Relaxed crystal structures

MnAuTe4 (P2/m), relaxed in r2SCAN:
{"group": "P2/m", "cell": {"a": 5.614, "b": 4.076, "c": 7.576, "beta": 90.38}, "sites": [["Mn", "1a", 0, 0, 0], ["Au", "1f", 0, 0.5, 0.5], ["Te", "2m", 0.2198, 0, 0.3344], ["Te", "2n", 0.3103, 0.5, 0.8796]]}

MnSb2Te4 (R-3m), relaxed in r2SCAN:
{"group": "R-3m", "cell": {"a": 4.265, "c": 42.137}, "sites": [["Mn", "3a", 0, 0, 0], ["Sb", "6c", 0, 0, 0.42], ["Te", "6c", 0, 0, 0.1265], ["Te", "6c", 0, 0, 0.2959]]}

Mn3SbTe2 (Cmcm), relaxed in r2SCAN:
{"group": "Cmcm", "cell": {"a": 12.413, "b": 7.244, "c": 6.275}, "sites": [["Mn", "4a", 0, 0, 0], ["Mn", "8e", 0.3368, 0, 0], ["Sb", "4c", 0, 0.3363, 0.25], ["Te", "8g", 0.3333, 0.3331, 0.25]]}

NiMnTe2 (P-3m1), relaxed in r2SCAN:
{"group": "P-3m1", "cell": {"a": 4.058, "c": 6.087}, "sites": [["Mn", "1a", 0, 0, 0], ["Ni", "1b", 0, 0, 0.5], ["Te", "2d", "1/3", "2/3", 0.2683]]}

NiMnTe (P4/nmm), relaxed in r2SCAN:
{"group": "P4/nmm", "origin": 2, "cell": {"a": 4.212, "c": 5.974}, "sites": [["Ni", "2a", 0.75, 0.25, 0], ["Mn", "2c", 0.25, 0.25, 0.2559], ["Te", "2c", 0.25, 0.25, 0.7324]]}

MnPdTe2 (P-3m1), relaxed in r2SCAN:
{"group": "P-3m1", "cell": {"a": 4.207, "c": 5.898}, "sites": [["Mn", "1a", 0, 0, 0], ["Pd", "1b", 0, 0, 0.5], ["Te", "2d", "1/3", "2/3", 0.2511]]}

Mn3AsTe2 (R-3m), relaxed in r2SCAN:
{"group": "R-3m", "cell": {"a": 3.958, "c": 29.113}, "sites": [["Mn", "3a", 0, 0, 0], ["Mn", "6c", 0, 0, 0.1182], ["As", "3b", 0, 0, 0.5], ["Te", "6c", 0, 0, 0.2748]]}

Mn5AsTe4 (R-3m), relaxed in r2SCAN:
{"group": "R-3m", "cell": {"a": 4.031, "c": 48.873}, "sites": [["Mn", "3a", 0, 0, 0], ["Mn", "6c", 0, 0, 0.0688], ["Mn", "6c", 0, 0, 0.1383], ["As", "3b", 0, 0, 0.5], ["Te", "6c", 0, 0, 0.3677], ["Te", "6c", 0, 0, 0.2302]]}

BiMn3Te2 (R-3m), relaxed in r2SCAN:
{"group": "R-3m", "cell": {"a": 4.072, "c": 30.616}, "sites": [["Mn", "3a", 0, 0, 0], ["Mn", "6c", 0, 0, 0.1085], ["Bi", "3b", 0, 0, 0.5], ["Te", "6c", 0, 0, 0.2786]]}

Mn3GeTe2 (R-3m), relaxed in r2SCAN:
{"group": "R-3m", "cell": {"a": 3.994, "c": 28.175}, "sites": [["Mn", "3a", 0, 0, 0], ["Mn", "6c", 0, 0, 0.1198], ["Ge", "3b", 0, 0, 0.5], ["Te", "6c", 0, 0, 0.273]]}
